Relaxed structures from a DFT study of an adlayer of tmeda on Si-terminated NiSi2(111)

They can include metastable forms and reference structures, such as a clean host or a free molecule. Learned potentials proposed many of the starting structures, and made any amorphous part.

A slab (C6H16N2Ni36Si72), relaxed in rev-vdW-DF2 with the first 54 atoms held:
132
Lattice="11.5344 0 0 -5.7672 9.9891 0 0 0 30" pbc="T T F"
Si 0 2.22 6
Si 3.845 2.22 6
Si 7.69 2.22 6
Si -1.922 5.55 6
Si 1.922 5.55 6
Si 5.767 5.55 6
Si -3.845 8.879 6
Si 0 8.879 6
Si 3.845 8.879 6
Ni 1.922 1.11 6.785
Ni 5.767 1.11 6.785
Ni 9.612 1.11 6.785
Ni 0 4.44 6.785
Ni 3.845 4.44 6.785
Ni 7.69 4.44 6.785
Ni -1.922 7.769 6.785
Ni 1.922 7.769 6.785
Ni 5.767 7.769 6.785
Si 0 0 7.57
Si 3.845 0 7.57
Si 7.69 0 7.57
Si -1.922 3.33 7.57
Si 1.922 3.33 7.57
Si 5.767 3.33 7.57
Si -3.845 6.659 7.57
Si 0 6.659 7.57
Si 3.845 6.659 7.57
Si 1.922 1.11 9.139
Si 5.767 1.11 9.139
Si 9.612 1.11 9.139
Si 0 4.44 9.139
Si 3.845 4.44 9.139
Si 7.69 4.44 9.139
Si -1.922 7.769 9.139
Si 1.922 7.769 9.139
Si 5.767 7.769 9.139
Ni 0 0 9.924
Ni 3.845 0 9.924
Ni 7.69 0 9.924
Ni -1.922 3.33 9.924
Ni 1.922 3.33 9.924
Ni 5.767 3.33 9.924
Ni -3.845 6.659 9.924
Ni 0 6.659 9.924
Ni 3.845 6.659 9.924
Si 0 2.22 10.709
Si 3.845 2.22 10.709
Si 7.69 2.22 10.709
Si -1.922 5.55 10.709
Si 1.922 5.55 10.709
Si 5.767 5.55 10.709
Si -3.845 8.879 10.709
Si 0 8.879 10.709
Si 3.845 8.879 10.709
Si -1.889 3.311 12.276
Si 1.955 3.308 12.274
Si 5.801 3.308 12.273
Si -3.811 6.639 12.275
Si 0.033 6.642 12.271
Si 3.878 6.636 12.275
Si -5.732 9.966 12.27
Si -1.889 9.97 12.272
Si 1.956 9.971 12.274
Ni 0.037 2.191 13.054
Ni 3.882 2.196 13.06
Ni 7.725 2.199 13.064
Ni -1.884 5.531 13.063
Ni 1.954 5.527 13.059
Ni 5.805 5.523 13.07
Ni -3.806 8.86 13.068
Ni 0.036 8.861 13.063
Ni 3.881 8.857 13.062
Si 5.804 1.089 13.847
Si 9.651 1.089 13.848
Si -1.882 7.747 13.847
Si 1.958 7.743 13.839
Si 5.807 7.746 13.84
Si 1.963 1.091 13.856
Si 0.038 4.407 13.858
Si 3.878 4.413 13.85
Si 7.735 4.415 13.859
Si 0.06 2.172 15.442
Si 3.917 2.184 15.443
Si -1.857 5.533 15.449
Si 1.966 5.522 15.441
Si 5.827 5.501 15.449
Si 0.053 8.84 15.44
Si -3.79 8.858 15.445
Si 3.906 8.857 15.435
Si 7.729 2.187 15.451
Ni 1.98 7.735 16.144
Ni 5.827 7.738 16.146
Ni 1.986 1.094 16.172
Ni 5.823 1.071 16.158
Ni 9.668 1.093 16.156
Ni 0.055 4.391 16.163
Ni 3.888 4.398 16.157
Ni 7.761 4.401 16.173
Ni -1.868 7.743 16.158
Si 3.905 6.632 16.847
Si -1.86 3.304 16.917
Si 1.972 3.301 16.925
Si 5.819 3.297 16.919
Si -3.792 6.628 16.874
Si 0.057 6.627 16.909
Si 1.978 9.946 16.858
Si -5.712 9.957 16.896
Si -1.868 9.958 16.882
H -0.188 1.975 18.705
H 7.712 2.485 19.049
H 0.315 4.675 18.967
H 8.982 1.228 19.13
N -1.837 3.216 19.053
N 1.93 3.407 19.196
H 3.869 4.247 19.22
H -1.578 5.333 19.177
H 2.541 5.432 19.164
H 1.739 1.3 19.414
H 3.397 1.923 19.448
H 8.292 4.745 19.357
C 8.687 2.223 19.486
C -0.484 2.72 19.466
C 0.568 3.817 19.609
C -2.196 4.539 19.618
C 2.865 4.476 19.598
C 2.367 2.123 19.776
H -0.6 2.174 20.419
H 8.616 2.225 20.588
H 0.614 4.173 20.657
H -2.08 4.529 20.716
H 2.884 4.56 20.701
H 2.337 2.172 20.881

A slab (C6H16N2Ni36Si72), relaxed in rev-vdW-DF2 with the first 54 atoms held:
132
Lattice="11.5344 0 0 -5.7672 9.9891 0 0 0 30" pbc="T T F"
Si 0 2.22 6
Si 3.845 2.22 6
Si 7.69 2.22 6
Si -1.922 5.55 6
Si 1.922 5.55 6
Si 5.767 5.55 6
Si -3.845 8.879 6
Si 0 8.879 6
Si 3.845 8.879 6
Ni 1.922 1.11 6.785
Ni 5.767 1.11 6.785
Ni 9.612 1.11 6.785
Ni 0 4.44 6.785
Ni 3.845 4.44 6.785
Ni 7.69 4.44 6.785
Ni -1.922 7.769 6.785
Ni 1.922 7.769 6.785
Ni 5.767 7.769 6.785
Si 0 0 7.57
Si 3.845 0 7.57
Si 7.69 0 7.57
Si -1.922 3.33 7.57
Si 1.922 3.33 7.57
Si 5.767 3.33 7.57
Si -3.845 6.659 7.57
Si 0 6.659 7.57
Si 3.845 6.659 7.57
Si 1.922 1.11 9.139
Si 5.767 1.11 9.139
Si 9.612 1.11 9.139
Si 0 4.44 9.139
Si 3.845 4.44 9.139
Si 7.69 4.44 9.139
Si -1.922 7.769 9.139
Si 1.922 7.769 9.139
Si 5.767 7.769 9.139
Ni 0 0 9.924
Ni 3.845 0 9.924
Ni 7.69 0 9.924
Ni -1.922 3.33 9.924
Ni 1.922 3.33 9.924
Ni 5.767 3.33 9.924
Ni -3.845 6.659 9.924
Ni 0 6.659 9.924
Ni 3.845 6.659 9.924
Si 0 2.22 10.709
Si 3.845 2.22 10.709
Si 7.69 2.22 10.709
Si -1.922 5.55 10.709
Si 1.922 5.55 10.709
Si 5.767 5.55 10.709
Si -3.845 8.879 10.709
Si 0 8.879 10.709
Si 3.845 8.879 10.709
Si -1.889 3.309 12.271
Si 1.957 3.309 12.272
Si 5.801 3.311 12.275
Si -3.813 6.639 12.271
Si 0.032 6.64 12.273
Si 3.88 6.64 12.272
Si -5.734 9.969 12.273
Si -1.889 9.971 12.272
Si 1.957 9.971 12.272
Ni 0.036 2.198 13.062
Ni 3.881 2.198 13.063
Ni 7.728 2.198 13.064
Ni -1.889 5.527 13.066
Ni 1.96 5.528 13.063
Ni 5.804 5.53 13.065
Ni -3.809 8.857 13.061
Ni 0.036 8.86 13.065
Ni 3.881 8.859 13.064
Si 1.961 1.087 13.845
Si 9.651 1.087 13.848
Si 0.038 4.417 13.842
Si -1.884 7.747 13.842
Si 1.962 7.747 13.844
Si 5.806 7.747 13.85
Si 5.808 1.093 13.854
Si 3.888 4.415 13.854
Si 7.724 4.414 13.859
Si 0.053 2.19 15.437
Si -1.88 5.511 15.441
Si 1.987 5.513 15.438
Si -3.787 8.846 15.439
Si 3.899 8.844 15.442
Si 0.056 8.859 15.439
Si 3.891 2.18 15.451
Si 7.759 2.182 15.451
Si 5.821 5.532 15.454
Ni 0.051 4.411 16.148
Ni -1.863 7.736 16.148
Ni 1.973 1.074 16.152
Ni 5.826 1.093 16.163
Ni 9.675 1.075 16.159
Ni 3.912 4.4 16.161
Ni 7.731 4.399 16.17
Ni 1.976 7.734 16.151
Ni 5.823 7.744 16.16
Si -1.868 3.302 16.891
Si 1.967 3.3 16.867
Si 5.823 3.298 16.944
Si -3.785 6.631 16.881
Si 0.054 6.627 16.858
Si 3.896 6.624 16.891
Si -5.71 9.958 16.876
Si -1.862 9.954 16.882
Si 1.978 9.952 16.877
H 4.323 1.788 18.905
N 5.782 3.285 19.042
H 7.831 2.765 19.066
H 3.7 3.448 19.052
H 5.158 5.306 19.142
H 6.699 1.387 19.239
H 6.931 5.053 19.154
C 4.447 2.742 19.446
C 6.891 2.428 19.529
C 5.97 4.674 19.528
H 2.377 0.706 19.662
H 1.61 3.16 19.9
H 6.98 2.507 20.623
H 5.973 4.697 20.628
C 2.546 0.737 20.76
H 3.357 0.035 21.004
C 4.217 2.517 20.953
C 1.826 3.034 20.985
H 1.624 0.38 21.244
H 4.922 1.762 21.338
N 2.871 2.062 21.273
H 2.104 4.015 21.398
H 0.891 2.71 21.467
H 4.394 3.45 21.513

A slab (C12H32N4Ni36Si72), relaxed in rev-vdW-DF2 with the first 54 atoms held:
156
Lattice="11.5344 0 0 -5.7672 9.9891 0 0 0 30" pbc="T T F"
Si 0 2.22 6
Si 3.845 2.22 6
Si 7.69 2.22 6
Si -1.922 5.55 6
Si 1.922 5.55 6
Si 5.767 5.55 6
Si -3.845 8.879 6
Si 0 8.879 6
Si 3.845 8.879 6
Ni 1.922 1.11 6.785
Ni 5.767 1.11 6.785
Ni 9.612 1.11 6.785
Ni 0 4.44 6.785
Ni 3.845 4.44 6.785
Ni 7.69 4.44 6.785
Ni -1.922 7.769 6.785
Ni 1.922 7.769 6.785
Ni 5.767 7.769 6.785
Si 0 0 7.57
Si 3.845 0 7.57
Si 7.69 0 7.57
Si -1.922 3.33 7.57
Si 1.922 3.33 7.57
Si 5.767 3.33 7.57
Si -3.845 6.659 7.57
Si 0 6.659 7.57
Si 3.845 6.659 7.57
Si 1.922 1.11 9.139
Si 5.767 1.11 9.139
Si 9.612 1.11 9.139
Si 0 4.44 9.139
Si 3.845 4.44 9.139
Si 7.69 4.44 9.139
Si -1.922 7.769 9.139
Si 1.922 7.769 9.139
Si 5.767 7.769 9.139
Ni 0 0 9.924
Ni 3.845 0 9.924
Ni 7.69 0 9.924
Ni -1.922 3.33 9.924
Ni 1.922 3.33 9.924
Ni 5.767 3.33 9.924
Ni -3.845 6.659 9.924
Ni 0 6.659 9.924
Ni 3.845 6.659 9.924
Si 0 2.22 10.709
Si 3.845 2.22 10.709
Si 7.69 2.22 10.709
Si -1.922 5.55 10.709
Si 1.922 5.55 10.709
Si 5.767 5.55 10.709
Si -3.845 8.879 10.709
Si 0 8.879 10.709
Si 3.845 8.879 10.709
Si -1.89 3.31 12.278
Si 1.958 3.31 12.273
Si 5.801 3.308 12.272
Si -3.81 6.64 12.272
Si 0.034 6.641 12.272
Si 3.879 6.64 12.273
Si -5.731 9.969 12.272
Si -1.889 9.971 12.276
Si 1.956 9.969 12.271
Ni 0.04 2.197 13.062
Ni 3.882 2.201 13.063
Ni 7.722 2.195 13.065
Ni -1.887 5.532 13.063
Ni 1.958 5.529 13.062
Ni 5.805 5.527 13.061
Ni -3.81 8.857 13.059
Ni 0.038 8.858 13.06
Ni 3.882 8.861 13.062
Si 9.653 1.09 13.848
Si 0.036 4.416 13.844
Si 3.883 4.418 13.845
Si 7.731 4.413 13.848
Si 1.963 7.749 13.842
Si 5.807 7.746 13.841
Si -1.883 7.752 13.849
Si 1.967 1.085 13.851
Si 5.802 1.084 13.856
Si 0.083 2.174 15.447
Si 7.721 2.168 15.449
Si -1.869 5.541 15.447
Si 1.969 5.512 15.437
Si 5.834 5.507 15.438
Si -3.799 8.836 15.443
Si 0.075 8.841 15.445
Si 3.905 8.859 15.437
Si 3.901 2.204 15.45
Ni 0.041 4.401 16.148
Ni 5.821 7.728 16.149
Ni 2 1.066 16.16
Ni 5.805 1.062 16.169
Ni 9.672 1.091 16.155
Ni 3.898 4.416 16.155
Ni 7.758 4.391 16.155
Ni 1.994 7.737 16.151
Ni -1.865 7.756 16.156
Si -1.868 3.291 16.906
Si 1.965 3.305 16.892
Si 5.819 3.295 16.889
Si -3.786 6.612 16.889
Si 0.059 6.64 16.871
Si 3.903 6.628 16.858
Si -1.864 9.948 16.93
Si -5.707 9.953 16.877
Si 1.991 9.963 16.9
H -3.862 9.25 18.78
H -2.127 5.397 18.89
H 4.424 1.992 19.022
N -1.845 3.321 19.044
H -0.444 4.851 18.995
H 10.37 1.329 19.145
H 8.031 2.019 19.098
H 0.128 2.564 19.072
N -1.904 9.947 19.06
H 5.959 0.123 19.2
H 2.667 1.701 19.176
H 7.632 3.758 19.247
H -0.436 8.43 19.183
H -2.686 8.018 19.322
C -1.447 4.706 19.419
C 3.659 1.358 19.499
C -0.856 2.32 19.504
C 8.342 2.976 19.547
H 6.413 7.531 19.508
C -3.028 9.052 19.475
C -0.605 9.447 19.563
H 0.964 5.855 19.968
H 5.418 8.692 20.439
C 6.1 7.814 20.523
H 3.753 1.437 20.594
H -0.791 2.312 20.603
H 8.359 2.876 20.645
H -0.604 9.43 20.666
C -1.458 5.039 20.91
H 5.528 6.974 20.942
C -3.502 9.233 20.918
H 1.664 0.183 21
C 0.698 6.16 20.99
N -0.745 6.293 21.149
H 1.176 7.134 21.172
H -2.496 5.179 21.254
N -4.281 8.086 21.379
H -1.016 4.214 21.519
H -2.641 9.341 21.599
H 1.133 5.422 21.704
C -1.07 6.815 22.468
H -2.156 6.966 22.54
H -0.565 7.782 22.619
C -4.708 8.303 22.753
H 6.148 9.182 22.853
H 6.29 7.416 23.119
H -0.745 6.134 23.29
H -3.834 8.475 23.399

A slab (C12H32N4Ni36Si72), relaxed in rev-vdW-DF2 with the first 54 atoms held:
156
Lattice="11.5344 0 0 -5.7672 9.9891 0 0 0 30" pbc="T T F"
Si 0 2.22 6
Si 3.845 2.22 6
Si 7.69 2.22 6
Si -1.922 5.55 6
Si 1.922 5.55 6
Si 5.767 5.55 6
Si -3.845 8.879 6
Si 0 8.879 6
Si 3.845 8.879 6
Ni 1.922 1.11 6.785
Ni 5.767 1.11 6.785
Ni 9.612 1.11 6.785
Ni 0 4.44 6.785
Ni 3.845 4.44 6.785
Ni 7.69 4.44 6.785
Ni -1.922 7.769 6.785
Ni 1.922 7.769 6.785
Ni 5.767 7.769 6.785
Si 0 0 7.57
Si 3.845 0 7.57
Si 7.69 0 7.57
Si -1.922 3.33 7.57
Si 1.922 3.33 7.57
Si 5.767 3.33 7.57
Si -3.845 6.659 7.57
Si 0 6.659 7.57
Si 3.845 6.659 7.57
Si 1.922 1.11 9.139
Si 5.767 1.11 9.139
Si 9.612 1.11 9.139
Si 0 4.44 9.139
Si 3.845 4.44 9.139
Si 7.69 4.44 9.139
Si -1.922 7.769 9.139
Si 1.922 7.769 9.139
Si 5.767 7.769 9.139
Ni 0 0 9.924
Ni 3.845 0 9.924
Ni 7.69 0 9.924
Ni -1.922 3.33 9.924
Ni 1.922 3.33 9.924
Ni 5.767 3.33 9.924
Ni -3.845 6.659 9.924
Ni 0 6.659 9.924
Ni 3.845 6.659 9.924
Si 0 2.22 10.709
Si 3.845 2.22 10.709
Si 7.69 2.22 10.709
Si -1.922 5.55 10.709
Si 1.922 5.55 10.709
Si 5.767 5.55 10.709
Si -3.845 8.879 10.709
Si 0 8.879 10.709
Si 3.845 8.879 10.709
Si -1.889 3.31 12.275
Si 1.957 3.311 12.272
Si 5.803 3.31 12.27
Si -3.811 6.64 12.273
Si 0.033 6.639 12.272
Si 3.877 6.641 12.276
Si -5.733 9.969 12.272
Si -1.889 9.969 12.277
Si 1.956 9.967 12.272
Ni 0.04 2.197 13.062
Ni 3.884 2.202 13.059
Ni 7.723 2.195 13.064
Ni -1.887 5.53 13.066
Ni 1.956 5.528 13.059
Ni 5.805 5.528 13.057
Ni -3.811 8.857 13.066
Ni 0.038 8.855 13.065
Ni 3.881 8.861 13.061
Si 9.653 1.088 13.842
Si 0.039 4.417 13.846
Si 3.884 4.421 13.846
Si 7.726 4.415 13.841
Si 5.803 7.744 13.848
Si 1.968 1.088 13.856
Si 5.802 1.082 13.853
Si 1.964 7.745 13.852
Si -1.885 7.751 13.853
Si 0.071 2.183 15.441
Si 3.904 2.211 15.439
Si 7.733 2.175 15.438
Si -1.868 5.531 15.442
Si 1.962 5.513 15.443
Si 5.839 5.507 15.441
Si 3.903 8.864 15.443
Si -3.81 8.839 15.452
Si 0.073 8.831 15.452
Ni 7.749 4.396 16.15
Ni 2 1.079 16.168
Ni 5.806 1.061 16.164
Ni 9.674 1.087 16.151
Ni 0.052 4.404 16.158
Ni 3.904 4.428 16.152
Ni 1.996 7.726 16.161
Ni 5.805 7.725 16.156
Ni -1.873 7.755 16.163
Si -1.87 3.3 16.854
Si 1.994 3.31 16.884
Si 5.816 3.277 16.878
Si -3.796 6.622 16.886
Si 0.044 6.63 16.895
Si 3.898 6.624 16.917
Si -5.703 9.956 16.886
Si -1.874 9.96 16.943
Si 1.989 9.954 16.881
H 5.879 5.902 18.862
H 3.965 2.022 19.019
H -0.089 8.686 18.952
H 1.545 1.19 19.051
N 3.922 6.615 19.054
H 1.831 6.856 19.097
H 3.483 8.68 19.061
N -1.815 9.899 19.12
H 5.998 0.442 19.196
H 4.64 4.653 19.151
H 2.393 5.154 19.207
H -2.287 7.854 19.198
H 5.219 8.278 19.198
H -3.705 8.928 19.215
H -0.074 2.749 19.347
H 7.033 4.056 19.536
C 4.985 5.652 19.459
C 2.587 6.188 19.531
C 4.21 7.99 19.519
C -0.414 9.592 19.487
C -2.682 8.798 19.595
C 3.596 1.243 19.711
C 2.105 1.443 19.966
N 1.797 2.826 20.308
C 0.354 3.028 20.322
H 0.127 4.091 20.498
C 7.194 4.12 20.622
H 2.537 6.247 20.631
H 4.127 8.049 20.617
H -0.348 9.425 20.578
H 4.163 1.346 20.652
H -2.688 8.766 20.699
H 1.754 0.761 20.777
H 7.945 4.922 20.814
H 7.621 3.162 20.953
C 5.326 5.632 20.951
H -0.149 2.426 21.115
H 5.998 6.488 21.206
N 5.938 4.36 21.329
H 3.496 3.248 21.497
C 2.399 3.229 21.572
H 4.413 5.748 21.558
H 2.056 4.241 21.83
H 2.107 2.55 22.409
C 6.136 4.303 22.769
H 6.551 3.323 23.046
H 6.836 5.089 23.137
H 5.174 4.433 23.287

A slab (C12H32N4Ni36Si72), relaxed in rev-vdW-DF2 with the first 54 atoms held:
156
Lattice="11.5344 0 0 -5.7672 9.9891 0 0 0 30" pbc="T T F"
Si 0 2.22 6
Si 3.845 2.22 6
Si 7.69 2.22 6
Si -1.922 5.55 6
Si 1.922 5.55 6
Si 5.767 5.55 6
Si -3.845 8.879 6
Si 0 8.879 6
Si 3.845 8.879 6
Ni 1.922 1.11 6.785
Ni 5.767 1.11 6.785
Ni 9.612 1.11 6.785
Ni 0 4.44 6.785
Ni 3.845 4.44 6.785
Ni 7.69 4.44 6.785
Ni -1.922 7.769 6.785
Ni 1.922 7.769 6.785
Ni 5.767 7.769 6.785
Si 0 0 7.57
Si 3.845 0 7.57
Si 7.69 0 7.57
Si -1.922 3.33 7.57
Si 1.922 3.33 7.57
Si 5.767 3.33 7.57
Si -3.845 6.659 7.57
Si 0 6.659 7.57
Si 3.845 6.659 7.57
Si 1.922 1.11 9.139
Si 5.767 1.11 9.139
Si 9.612 1.11 9.139
Si 0 4.44 9.139
Si 3.845 4.44 9.139
Si 7.69 4.44 9.139
Si -1.922 7.769 9.139
Si 1.922 7.769 9.139
Si 5.767 7.769 9.139
Ni 0 0 9.924
Ni 3.845 0 9.924
Ni 7.69 0 9.924
Ni -1.922 3.33 9.924
Ni 1.922 3.33 9.924
Ni 5.767 3.33 9.924
Ni -3.845 6.659 9.924
Ni 0 6.659 9.924
Ni 3.845 6.659 9.924
Si 0 2.22 10.709
Si 3.845 2.22 10.709
Si 7.69 2.22 10.709
Si -1.922 5.55 10.709
Si 1.922 5.55 10.709
Si 5.767 5.55 10.709
Si -3.845 8.879 10.709
Si 0 8.879 10.709
Si 3.845 8.879 10.709
Si -1.889 3.311 12.271
Si 1.956 3.311 12.277
Si 5.801 3.31 12.273
Si -3.811 6.641 12.275
Si 0.037 6.64 12.272
Si 3.88 6.639 12.272
Si -5.734 9.969 12.271
Si -1.888 9.969 12.272
Si 1.955 9.97 12.275
Ni 0.033 2.198 13.059
Ni 3.883 2.196 13.065
Ni 7.726 2.201 13.058
Ni -1.881 5.528 13.063
Ni 1.961 5.531 13.066
Ni 5.802 5.528 13.066
Ni -3.809 8.862 13.063
Ni 0.035 8.856 13.061
Ni 3.882 8.856 13.059
Si 5.811 1.085 13.848
Si 9.648 1.085 13.846
Si 7.731 4.418 13.842
Si -1.886 7.749 13.842
Si 5.806 7.747 13.845
Si 1.959 1.092 13.855
Si 0.046 4.415 13.853
Si 3.882 4.413 13.853
Si 1.963 7.749 13.852
Si 0.035 2.178 15.439
Si 7.748 2.205 15.441
Si -1.849 5.511 15.439
Si 5.813 5.507 15.442
Si 0.042 8.838 15.443
Si 3.914 8.833 15.443
Si -3.791 8.861 15.44
Si 3.92 2.171 15.45
Si 1.984 5.538 15.454
Ni 1.969 1.093 16.167
Ni 5.844 1.065 16.155
Ni 9.65 1.067 16.152
Ni 0.08 4.398 16.164
Ni 3.89 4.39 16.163
Ni 7.755 4.413 16.151
Ni -1.877 7.736 16.151
Ni 5.83 7.732 16.156
Ni 1.981 7.756 16.162
Si -1.846 3.301 16.881
Si 1.981 3.287 16.942
Si 5.832 3.292 16.887
Si -3.79 6.623 16.854
Si 0.054 6.638 16.883
Si 3.905 6.613 16.894
Si -5.728 9.964 16.882
Si -1.869 9.964 16.884
Si 1.983 9.955 16.917
H 7.395 2.048 18.86
H 0.169 2.317 19.015
H 2.179 5.473 18.952
H 2.107 0.647 19.051
H 9.094 1.591 19.148
N 1.999 3.372 19.119
H 2.805 8.047 19.099
H 0.402 8.58 19.06
N 1.98 9.983 19.053
H 5.66 0.299 19.199
H 3.79 2.228 19.216
H 4.004 3.994 19.201
H 0.51 4.871 19.194
H 4.006 9.378 19.203
H -4.189 8.452 19.351
C 8.056 1.395 19.457
H 8.435 3.965 19.537
C 1.559 4.737 19.486
C 3.012 9.037 19.531
C 0.642 9.552 19.519
C 3.387 3.177 19.596
C 1.027 2.392 19.709
C 1.605 1.003 19.965
N 0.565 0.04 20.306
C -4.648 8.681 20.323
H 6.082 7.95 20.499
H 0.65 2.83 20.65
C 8.303 4.072 20.623
H 1.669 4.877 20.577
H 2.988 8.967 20.631
H 0.633 9.449 20.617
H 3.416 3.186 20.7
H 2.37 1.044 20.777
H 7.235 4.332 20.818
C 7.905 1.701 20.949
H -2.607 4.914 20.954
H -3.876 8.553 21.119
H 6.83 1.865 21.204
N 8.711 2.859 21.328
H -0.659 1.297 21.489
C -0.089 0.359 21.568
H 8.253 0.849 21.556
H 4.975 9.543 21.825
H 0.642 0.45 22.407
C 8.665 3.058 22.769
H -2.22 3.901 23.046
H 7.637 3.28 23.138
H 9.026 2.156 23.285

A slab (C12H32N4Ni36Si72), relaxed in rev-vdW-DF2 with the first 54 atoms held:
156
Lattice="11.5344 0 0 -5.7672 9.9891 0 0 0 30" pbc="T T F"
Si 0 2.22 6
Si 3.845 2.22 6
Si 7.69 2.22 6
Si -1.922 5.55 6
Si 1.922 5.55 6
Si 5.767 5.55 6
Si -3.845 8.879 6
Si 0 8.879 6
Si 3.845 8.879 6
Ni 1.922 1.11 6.785
Ni 5.767 1.11 6.785
Ni 9.612 1.11 6.785
Ni 0 4.44 6.785
Ni 3.845 4.44 6.785
Ni 7.69 4.44 6.785
Ni -1.922 7.769 6.785
Ni 1.922 7.769 6.785
Ni 5.767 7.769 6.785
Si 0 0 7.57
Si 3.845 0 7.57
Si 7.69 0 7.57
Si -1.922 3.33 7.57
Si 1.922 3.33 7.57
Si 5.767 3.33 7.57
Si -3.845 6.659 7.57
Si 0 6.659 7.57
Si 3.845 6.659 7.57
Si 1.922 1.11 9.139
Si 5.767 1.11 9.139
Si 9.612 1.11 9.139
Si 0 4.44 9.139
Si 3.845 4.44 9.139
Si 7.69 4.44 9.139
Si -1.922 7.769 9.139
Si 1.922 7.769 9.139
Si 5.767 7.769 9.139
Ni 0 0 9.924
Ni 3.845 0 9.924
Ni 7.69 0 9.924
Ni -1.922 3.33 9.924
Ni 1.922 3.33 9.924
Ni 5.767 3.33 9.924
Ni -3.845 6.659 9.924
Ni 0 6.659 9.924
Ni 3.845 6.659 9.924
Si 0 2.22 10.709
Si 3.845 2.22 10.709
Si 7.69 2.22 10.709
Si -1.922 5.55 10.709
Si 1.922 5.55 10.709
Si 5.767 5.55 10.709
Si -3.845 8.879 10.709
Si 0 8.879 10.709
Si 3.845 8.879 10.709
Si -1.89 3.31 12.272
Si 1.957 3.31 12.271
Si 5.799 3.31 12.276
Si -3.811 6.638 12.273
Si 0.033 6.64 12.278
Si 3.878 6.638 12.271
Si -5.734 9.969 12.273
Si -1.888 9.97 12.272
Si 1.955 9.97 12.271
Ni 0.036 2.201 13.062
Ni 3.877 2.197 13.061
Ni 7.725 2.198 13.058
Ni -1.888 5.525 13.066
Ni 1.962 5.526 13.065
Ni 5.802 5.53 13.06
Ni -3.807 8.857 13.062
Ni 0.036 8.861 13.065
Ni 3.878 8.857 13.061
Si 1.96 1.087 13.843
Si 5.804 1.091 13.85
Si 9.65 1.087 13.838
Si 0.041 4.42 13.85
Si 7.724 4.414 13.849
Si 1.958 7.744 13.849
Si 5.804 7.747 13.841
Si 3.887 4.414 13.853
Si -1.881 7.744 13.851
Si 0.059 2.2 15.435
Si 3.883 2.178 15.446
Si 7.757 2.177 15.441
Si 5.821 5.533 15.443
Si -3.778 8.838 15.439
Si 3.888 8.839 15.434
Si -1.888 5.504 15.451
Si 2.002 5.503 15.45
Si 0.054 8.87 15.45
Ni 9.676 1.072 16.145
Ni 5.82 7.745 16.15
Ni 1.969 1.071 16.153
Ni 5.82 1.097 16.158
Ni 0.061 4.423 16.158
Ni 3.919 4.396 16.165
Ni 7.727 4.394 16.156
Ni -1.852 7.724 16.158
Ni 1.964 7.727 16.157
Si -1.858 3.297 16.87
Si 1.978 3.297 16.896
Si 5.82 3.296 16.92
Si -3.796 6.624 16.884
Si 0.063 6.626 16.925
Si 3.896 6.633 16.884
Si -1.872 9.949 16.884
Si -5.715 9.956 16.854
Si 1.977 9.953 16.881
H 7.319 1.813 18.863
H -2.043 6.455 18.911
H -1.165 4.928 19.043
H 3.797 2.778 19.08
N 5.847 3.281 19.06
H 7.932 3.463 19.122
H 6.464 5.301 19.125
H 2.129 6.369 19.115
N 0.039 6.633 19.052
H 1.018 8.499 19.109
H -0.77 8.587 19.096
H 4.916 1.39 19.215
H 1.173 4.857 19.226
H 4.696 5.042 19.158
H 9.419 1.399 19.49
C 4.736 2.425 19.534
C 7.176 2.735 19.453
C 5.66 4.67 19.533
C -1.228 5.95 19.455
C 1.229 5.906 19.548
C 0.096 8.046 19.503
H -3.079 7.881 19.977
C 9.449 1.259 20.579
H 4.653 2.475 20.632
H 5.669 4.714 20.634
H 1.283 5.966 20.647
H 0.071 8.092 20.601
H 8.988 0.271 20.816
H 10.507 1.225 20.878
C 7.367 2.45 20.944
C -1.549 5.841 20.94
H -2.341 5.056 21.02
C -3.197 7.624 21.039
H 7.485 6.91 21.127
H 6.828 1.514 21.233
N 8.786 2.359 21.273
H -0.685 5.437 21.493
H 6.942 3.267 21.551
N -1.965 7.08 21.599
H -3.466 8.544 21.577
C 8.969 2.254 22.711
H 10.043 2.238 22.946
C -2.113 6.856 23.027
H 8.51 1.332 23.137
H 8.518 3.124 23.212
H -2.903 6.102 23.261
H -1.164 6.494 23.452
H -2.382 7.796 23.528
